Relaxed structures from a DFT study of a regular Si-O bond near the interface of HfO2/SiO2 on Si0.75Ge0.25(001) strained to Si

They can include metastable forms and reference structures, such as a clean host or a free molecule. Learned potentials proposed many of the starting structures, and made any amorphous part.

A reaction's end (Ge22H7Hf33NO130Si100), relaxed in HSE06:
293
Lattice="10.8885 0 0 0 10.8885 0 1.0626 -0.3853 38.1647" pbc="T T T"
O 2.851 2.758 0.111
Si 4.055 3.854 0.234
O 8.322 8.134 0.157
Si 9.486 9.265 0.209
Si 1.605 1.74 0.341
Si 2.009 7.064 0.296
Si 4.078 9.392 0.289
Si 7.213 6.981 0.411
Si 7.506 1.798 0.503
Si 9.142 3.562 0.504
Si 0.255 8.137 1.506
Si 8.525 0.047 1.64
Ge 2.837 0.054 1.557
Si 5.684 2.772 1.622
Si 3.079 5.507 1.637
Ge 5.594 8.18 1.638
Ge 8.309 5.387 1.744
Ge 0.072 2.749 1.772
Si 4.305 1.373 2.947
Ge 1.564 4.213 2.994
Si 9.82 6.788 2.963
Si 1.526 9.518 2.978
Ge 7.027 9.614 2.972
Si 6.921 4.089 3.143
Si 4.342 6.801 3.114
Si 9.773 1.287 3.18
Ge 8.412 8.158 4.345
Si 5.622 0.041 4.376
Ge 2.938 2.738 4.355
Si 8.355 2.711 4.426
Si 0.21 5.506 4.434
Si 2.92 8.198 4.37
Si 5.657 5.472 4.518
Si 0.267 10.841 4.473
Si 1.597 1.369 5.801
Si 6.984 1.367 5.75
Si 4.264 4.105 5.783
Si 9.743 4.095 5.775
Si 7.051 6.831 5.822
Si 1.575 6.852 5.751
Si 4.294 9.547 5.765
Si 9.749 9.518 5.772
Ge 8.365 0.003 7.131
Ge 5.62 2.718 7.138
Si 2.977 0.044 7.158
Si 0.218 2.733 7.153
Ge 2.913 5.482 7.157
Si 8.42 5.473 7.163
Ge 11.078 8.146 7.164
Si 5.666 8.196 7.16
Si 9.747 1.371 8.517
Si 1.55 4.104 8.543
Ge 7.008 4.121 8.53
Si 4.327 6.821 8.536
Ge 1.579 9.569 8.531
Si 4.302 1.371 8.579
Si 9.732 6.797 8.592
Si 7.017 9.536 8.556
Si 5.7 0.031 9.924
Si 11.045 0.002 9.897
Ge 8.367 2.701 9.938
Si 2.958 2.795 9.89
Si 11.104 5.447 9.941
Si 5.641 5.47 9.931
Ge 2.973 8.178 9.944
Si 8.369 8.182 9.932
Si 1.562 1.395 11.114
Si 4.32 4.116 11.344
Si 9.709 4.115 11.274
Si 1.57 6.809 11.313
Si 6.993 6.828 11.274
Si 9.705 9.544 11.335
Si 4.384 9.563 11.277
Si 7.009 1.347 11.386
Ge 2.967 0.109 12.493
Ge 11.067 2.657 12.526
Si 2.991 5.54 12.683
Ge 8.337 5.472 12.683
Ge 5.695 8.191 12.734
Si 11.101 8.18 12.664
Si 8.348 -0.024 12.777
Si 5.671 2.737 12.751
Ge 1.576 4.077 13.857
Si 1.65 9.595 13.857
Si 9.778 1.316 14.043
Si 4.296 1.335 14.059
Si 9.75 6.847 14.06
Si 6.991 4.102 14.16
Si 4.249 6.911 14.17
Ge 7.052 9.521 14.328
Si 2.65 2.508 15.209
Si 10.925 5.207 15.205
Si 0.557 0.183 15.275
Si 8.723 2.958 15.305
Si 3.268 8.772 15.324
Si 5.851 5.767 15.443
Si 5.066 10.414 15.367
Si 8.27 7.834 15.612
O 1.576 1.383 15.702
O 9.823 4.098 15.758
O 7.065 6.769 15.882
H 0.801 5.809 16.317
O 8.219 2.174 16.648
O 3.062 3.301 16.561
O 11.218 10.27 16.694
H 5.3 -0.058 16.781
O 2.504 8.666 16.813
O 5.125 5.439 16.871
O 8.921 8.078 17.104
Si 1.297 9.383 17.66
O 6.497 3.546 17.951
Si 7.89 2.733 18.132
Si 2.598 3.374 18.106
O 1.09 3.991 18.238
Si 5.336 4.621 18.243
O 10.086 5.936 18.15
Si 9.813 7.517 18.35
O 11.242 8.277 18.359
O 9.24 3.513 18.603
H 5.411 8.377 18.61
O 2.683 1.897 18.726
O 3.847 4.202 18.76
Si 10.523 4.511 18.806
O 2.017 10.256 18.825
O 7.479 1.573 19.144
H 4.009 8.888 19.269
O 5.958 5.516 19.438
H 4.461 7.316 19.409
N 4.806 8.27 19.417
Si 2.083 0.758 19.683
O 9.03 7.759 19.768
O 0.58 1.255 20.042
O 6.689 10.162 20.142
Si 7.551 0.607 20.428
O 10.712 4.732 20.378
O 9.141 0.297 20.596
O 2.947 0.564 21.019
Si 6.362 5.163 20.976
Si 10.408 1.044 21.219
O 7.807 4.522 21.252
Si 9.157 7.992 21.375
Hf 5.909 8.807 21.352
O 5.249 4.136 21.585
O 6.309 6.636 21.661
O 7.095 1.268 21.817
O 3.256 5.772 21.838
O 10.312 8.946 21.797
Hf 9.701 4.472 21.996
O 10.055 2.425 22.062
O 7.78 8.535 22.128
O 9.283 6.574 22.212
O 4.142 8.239 22.208
O 2.826 3.146 22.325
O 1.545 7.704 22.317
Si 3.868 4.36 22.36
O 11.048 0.279 22.493
Si 2.99 7.172 22.594
O 5.33 10.316 22.7
Hf 3.142 1.014 22.951
O 11.271 4.817 23.311
Hf 0.671 9.233 23.303
Hf 7.536 6.641 23.468
O 2.553 9.965 23.466
Hf 6.546 0.847 23.671
O 4.873 1.962 23.74
O 1.584 1.812 23.892
O 3.823 4.589 24.012
O 6.456 5.002 23.988
Hf 10.429 1.538 24.114
O 8.842 4.858 24.091
O 8.404 1.981 24.173
Hf 1.828 3.821 24.341
O 3.306 7.165 24.254
O 5.862 7.583 24.253
Hf 4.446 9.177 24.261
O 11.44 7.818 24.828
Hf 10.403 6.026 24.893
O 8.7 7.426 24.936
O 10.621 10.601 24.891
O 6.228 10.134 25.016
O 3.716 0.332 25.219
Hf 7.492 3.598 25.171
Hf 5.027 5.898 25.169
O 10.991 3.058 25.419
O 1.349 5.471 25.632
O 6.559 1.659 25.68
Hf 4.524 2.185 25.871
O 2.7 3.004 26.06
O 5.577 3.994 26.097
Hf 2.141 7.302 26.175
O 3.689 8.769 26.172
O 6.684 6.249 26.508
O 3.739 6.009 26.686
O 8.598 9.75 26.678
O 9.756 5.981 26.765
Hf 6.815 -0.256 26.888
Hf 8.283 7.564 26.938
Hf 10.516 10.413 26.947
O 1.446 0.76 27.009
O 1.266 9.107 27.034
O 7.973 3.734 27.071
Hf 3.011 10.457 27.059
O 9.922 1.441 27.2
Hf 0.928 2.699 27.321
O 4.681 0.881 27.506
O 6.484 8.818 27.714
Hf 6.501 4.899 28.067
O 1.933 6.889 28.239
O 9.964 7.914 28.178
O 7.25 1.117 28.33
O 10.373 3.897 28.361
Hf 8.86 2.478 28.534
O 2.228 3.773 28.488
O 4.898 3.66 28.634
Hf 3.368 5.456 28.661
O 8.013 6.155 28.718
Hf 9.943 5.842 28.905
O 5.209 6.382 29.016
O 2.765 9.704 29.025
O 10.609 10.312 29.028
Hf 0.821 8.494 29.133
Hf 5.586 1.854 29.359
O 0.914 1.85 29.521
Hf 5.76 8.324 29.546
O 7.288 3.44 29.57
O 5.393 10.473 29.816
O 3.72 1.49 30.06
O 11.05 6.922 30.274
O 9.257 1.848 30.426
Hf 2.349 2.953 30.365
O 2.886 5.086 30.546
O 7.373 8.213 30.531
Hf 10.883 0.468 30.739
Hf 3.593 10.349 30.678
O 9.536 4.624 30.919
O 0.902 9.341 31.04
O 4.403 8.466 31.053
O 5.849 2.47 31.406
Hf 7.921 3.217 31.556
O 1.94 0.827 31.764
O 1.059 3.665 31.829
Si 10.579 4.473 32.131
Si 7.71 8.395 32.096
O 3.506 3.367 32.227
O 7.071 4.9 32.247
Hf 11.157 7.844 32.295
O 9.877 0.077 32.438
O 2.394 7.192 32.421
O 9.168 7.832 32.356
O 7.463 9.935 32.49
Hf 2.511 5.166 32.62
Si 4.826 2.577 32.674
O 7.815 1.689 32.8
O 11.237 5.791 32.775
O 6.506 7.571 32.908
O 3.209 9.821 32.861
O 4.247 1.101 33.047
Si 8.411 0.229 33.089
O 4.732 5.934 33.106
Hf 4.054 7.934 33.115
Si 2.74 0.454 33.151
O 9.775 3.564 33.243
Si 6.38 5.923 33.249
O 5.428 3.289 34.012
O 11.188 8.692 34.093
O 1.92 0.766 34.469
O 2.44 5.184 34.583
O 8.269 0.047 34.713
O 7.191 5.83 34.663
Si 9.986 3.411 34.898
O 3.422 7.594 34.976
O 11.511 2.863 35.246
O 8.8 2.478 35.436
O 9.63 4.886 35.442
O 9.268 7.441 35.412
O 3.489 2.51 35.501
Si 5.113 2.767 35.537
Si 10.762 8.116 35.526
Si 1.957 1.934 35.599
Si 8.489 6.04 35.624
Si 2.448 6.435 35.599
Si 7.81 1.219 35.721
O 6.199 1.544 35.669
O 11.833 6.965 35.891
O 5.446 3.756 36.794
O 10.816 9.187 36.779
O 1.872 1.238 37.059
O 2.856 5.865 37.07
O 7.872 5.977 37.124
O 8.117 0.76 37.23
H 5.794 9.581 37.25
H 10.699 3.613 37.352
O 4.021 7.917 37.985

A reaction's end (Ge22H7Hf33NO130Si100), relaxed in HSE06:
293
Lattice="10.8885 0 0 0 10.8885 0 1.0626 -0.3853 38.1647" pbc="T T T"
O 2.79 2.826 0.103
O 8.252 8.199 0.142
Si 4.003 3.911 0.225
Si 9.43 9.318 0.201
Si 3.999 9.441 0.232
Si 1.557 1.794 0.342
Si 1.948 7.108 0.3
Si 7.162 7.031 0.398
Si 7.458 1.853 0.496
Si 9.085 3.621 0.472
Ge 2.787 0.106 1.522
Si 0.192 8.19 1.486
Si 8.475 0.107 1.623
Si 5.629 2.831 1.596
Si 3.032 5.567 1.627
Ge 5.52 8.238 1.579
Ge 10.898 2.814 1.743
Ge 8.259 5.442 1.72
Si 4.239 1.437 2.904
Si 9.752 6.854 2.932
Si 1.461 9.585 2.936
Ge 6.944 9.681 2.909
Ge 1.492 4.286 2.953
Si 6.857 4.156 3.108
Si 4.284 6.877 3.082
Si 9.711 1.359 3.152
Si 5.551 0.105 4.32
Ge 2.864 2.805 4.293
Ge 8.323 8.231 4.275
Si 2.851 8.269 4.322
Si 0.205 0.021 4.427
Si 8.286 2.78 4.384
Si 0.14 5.576 4.39
Si 5.595 5.545 4.473
Si 1.524 1.45 5.74
Si 6.905 1.435 5.687
Si 4.184 4.177 5.711
Si 9.668 4.173 5.72
Si 1.498 6.93 5.693
Si 4.217 9.625 5.705
Si 9.654 9.594 5.69
Si 6.979 6.916 5.761
Si 2.898 0.126 7.085
Ge 8.287 0.081 7.059
Ge 5.531 2.784 7.056
Si 11.033 2.816 7.086
Ge 2.835 5.554 7.081
Si 8.343 5.559 7.091
Ge 10.968 8.22 7.072
Si 5.586 8.276 7.089
Si 9.654 1.469 8.433
Ge 6.907 4.213 8.42
Si 4.235 6.904 8.448
Ge 1.45 9.668 8.407
Si 4.212 1.454 8.506
Si 1.471 4.191 8.47
Si 9.65 6.877 8.522
Si 6.933 9.62 8.475
Si 5.615 0.118 9.833
Si 10.955 0.106 9.799
Ge 8.277 2.826 9.824
Si 2.874 2.885 9.816
Si 5.541 5.538 9.829
Ge 2.819 8.259 9.785
Si 8.277 8.262 9.843
Si 11.027 5.533 9.868
Si 1.457 1.504 11.029
Si 4.212 9.64 11.082
Si 9.62 4.212 11.188
Si 1.491 6.903 11.229
Si 6.901 6.879 11.154
Si 9.619 9.643 11.213
Si 6.915 1.492 11.253
Si 4.225 4.211 11.271
Ge 2.885 0.21 12.36
Ge 10.965 2.76 12.458
Ge 5.436 8.186 12.47
Si 11.013 8.287 12.549
Si 8.255 0.12 12.587
Si 2.89 5.623 12.621
Ge 8.264 5.573 12.603
Si 5.595 2.854 12.671
Si 1.586 9.691 13.718
Ge 1.429 4.219 13.813
Ge 6.739 9.652 13.827
Si 4.176 1.462 13.933
Si 9.676 1.394 13.952
Si 9.639 7.012 13.964
Si 6.941 4.196 14.096
Si 4.181 6.946 14.121
Si 0.506 0.286 15.134
Si 2.556 2.638 15.117
Si 7.989 8.201 15.144
Si 10.773 5.362 15.174
Si 3.193 8.841 15.175
Si 4.952 10.513 15.172
Si 8.654 3.029 15.259
Si 5.877 5.877 15.415
O 1.484 1.504 15.608
O 9.705 4.214 15.704
O 7.001 7.022 15.723
H 0.63 5.935 16.31
N 8.462 9.242 16.444
O 3.082 3.377 16.463
O 11.155 10.333 16.533
H 5.379 -0.032 16.561
O 8.247 2.202 16.616
O 2.412 8.694 16.637
H 9.436 9.496 16.558
H 7.898 10.075 16.553
O 5.373 5.405 16.892
Si 1.204 9.382 17.483
H 8.28 8.281 17.775
Si 2.746 3.325 18.043
O 11.073 8.28 18.042
O 6.644 3.465 18.148
Si 8.039 2.646 18.163
O 1.25 3.907 18.311
Si 5.508 4.603 18.283
O 10.356 5.841 18.394
O 2.802 1.79 18.519
O 8.456 7.65 18.519
O 9.403 3.408 18.619
O 4.013 4.111 18.703
O 1.857 10.231 18.679
Si 10 7.353 18.818
Si 10.699 4.363 18.925
O 7.763 1.382 19.114
Si 2.133 0.707 19.498
O 6.087 5.509 19.497
O 0.694 1.327 19.986
O 6.898 9.991 20.153
Si 7.759 0.447 20.438
O 10.168 7.611 20.402
O 10.826 4.481 20.518
O 9.357 0.162 20.733
O 3.059 0.426 20.773
Si 6.393 5.167 21.05
Si 10.639 0.99 21.24
Hf 6.069 8.646 21.36
O 7.909 4.771 21.499
O 5.327 4.079 21.595
O 4.148 8.185 21.683
O 7.212 1.156 21.781
O 3.214 5.711 21.811
O 6.145 6.553 21.823
Si 9.546 7.903 21.831
O 2.987 3.006 21.911
O 7.938 8.108 22.02
O 10.167 2.304 22.143
Hf 9.831 4.372 22.144
Si 3.859 4.287 22.239
O 1.607 7.798 22.307
O 0.679 0.3 22.401
Si 3.086 7.213 22.417
Hf 3.029 1.08 22.635
O 10.123 9.129 22.62
O 9.684 6.5 22.694
O 5.752 9.959 22.776
O 11.357 4.678 23.442
O 2.904 9.999 23.435
Hf 7.589 6.47 23.471
Hf 0.96 9.278 23.491
Hf 6.653 0.734 23.642
O 4.827 1.613 23.662
O 1.733 1.971 23.892
O 3.816 4.424 23.925
O 6.488 4.857 24.03
O 3.452 7.211 24.093
Hf 10.594 1.565 24.174
O 8.521 1.867 24.228
O 8.901 4.72 24.213
O 5.954 7.479 24.301
Hf 4.569 9.174 24.414
Hf 1.907 3.88 24.614
Hf 10.416 6.064 24.882
O 11.579 7.823 24.926
O 10.896 -0.221 24.967
O 8.682 7.352 24.977
O 6.308 10.094 25.116
Hf 7.533 3.491 25.234
Hf 5.067 5.803 25.15
O 3.807 0.141 25.479
O 6.579 1.604 25.63
O 11.069 2.95 25.566
Hf 4.537 2.03 25.831
O 1.328 5.474 25.752
O 5.588 3.891 26.126
O 2.773 2.936 26.212
Hf 2.207 7.266 26.288
O 3.773 8.643 26.284
O 6.68 6.193 26.532
O 3.75 5.891 26.665
O 8.701 9.714 26.678
O 9.776 5.969 26.779
Hf 6.94 10.601 26.949
Hf 8.311 7.509 26.961
Hf 10.607 10.371 27.02
O 7.998 3.679 27.129
O 1.356 9.063 27.144
O 1.55 0.687 27.175
Hf 3.102 10.371 27.234
O 9.982 1.373 27.322
Hf 0.983 2.605 27.474
O 4.752 0.932 27.602
O 6.572 8.806 27.767
Hf 6.528 4.866 28.085
O 10.016 7.877 28.219
O 2.002 6.849 28.312
O 7.303 1.102 28.374
O 10.407 3.868 28.411
Hf 8.904 2.454 28.607
O 2.249 3.739 28.586
O 4.92 3.695 28.721
Hf 3.433 5.398 28.72
O 8.038 6.121 28.734
Hf 9.971 5.811 28.927
O 5.235 6.387 29.029
O 10.656 10.269 29.086
Hf 0.851 8.445 29.221
O 2.808 9.617 29.193
Hf 5.613 1.858 29.371
O 0.929 1.817 29.594
O 7.307 3.403 29.613
Hf 5.802 8.3 29.589
O 5.449 10.441 29.844
O 3.758 1.464 30.115
O 11.073 6.862 30.323
Hf 2.377 2.913 30.443
O 9.277 1.818 30.494
O 2.943 5.052 30.606
O 7.408 8.155 30.576
Hf 10.896 0.422 30.812
Hf 3.693 10.338 30.777
O 9.534 4.604 30.936
O 4.491 8.452 31.14
O 11.73 9.299 31.121
O 5.848 2.464 31.44
Hf 7.921 3.191 31.602
O 1.951 0.791 31.807
O 1.056 3.644 31.862
Si 10.572 4.449 32.149
Si 7.71 8.35 32.147
O 3.485 3.32 32.301
O 7.065 4.883 32.263
O 9.159 7.775 32.427
Hf 11.143 7.799 32.354
O 9.87 0.06 32.502
O 2.397 7.167 32.451
O 7.464 9.895 32.52
Si 4.829 2.546 32.704
Hf 2.506 5.142 32.661
O 7.786 1.652 32.834
O 11.231 5.751 32.824
O 3.216 9.787 32.917
O 6.497 7.539 32.955
Si 8.394 0.2 33.128
O 4.261 1.054 33.06
O 4.722 5.897 33.148
Si 2.743 0.42 33.196
O 9.742 3.539 33.246
Hf 4.06 7.897 33.162
Si 6.369 5.889 33.276
O 5.43 3.273 34.031
O 11.186 8.693 34.12
O 1.913 0.745 34.5
O 2.417 5.172 34.622
O 8.226 0.024 34.75
O 7.179 5.793 34.685
Si 9.956 3.397 34.903
O 3.408 7.576 35.017
O 11.484 2.853 35.232
O 8.766 2.469 35.439
O 9.616 4.877 35.441
O 9.253 7.435 35.419
O 3.464 2.512 35.498
Si 10.741 8.122 35.546
Si 1.932 1.939 35.603
Si 5.086 2.773 35.554
Si 8.478 6.031 35.631
Si 2.419 6.427 35.63
Si 7.77 1.214 35.736
O 6.16 1.544 35.703
O 11.808 6.972 35.923
O 5.409 3.79 36.785
O 10.78 9.218 36.772
O 1.828 1.262 37.065
O 2.813 5.858 37.103
O 7.851 5.983 37.124
O 8.08 0.769 37.245
H 5.698 9.623 37.181
H 10.647 3.668 37.321
O 3.927 7.972 37.954
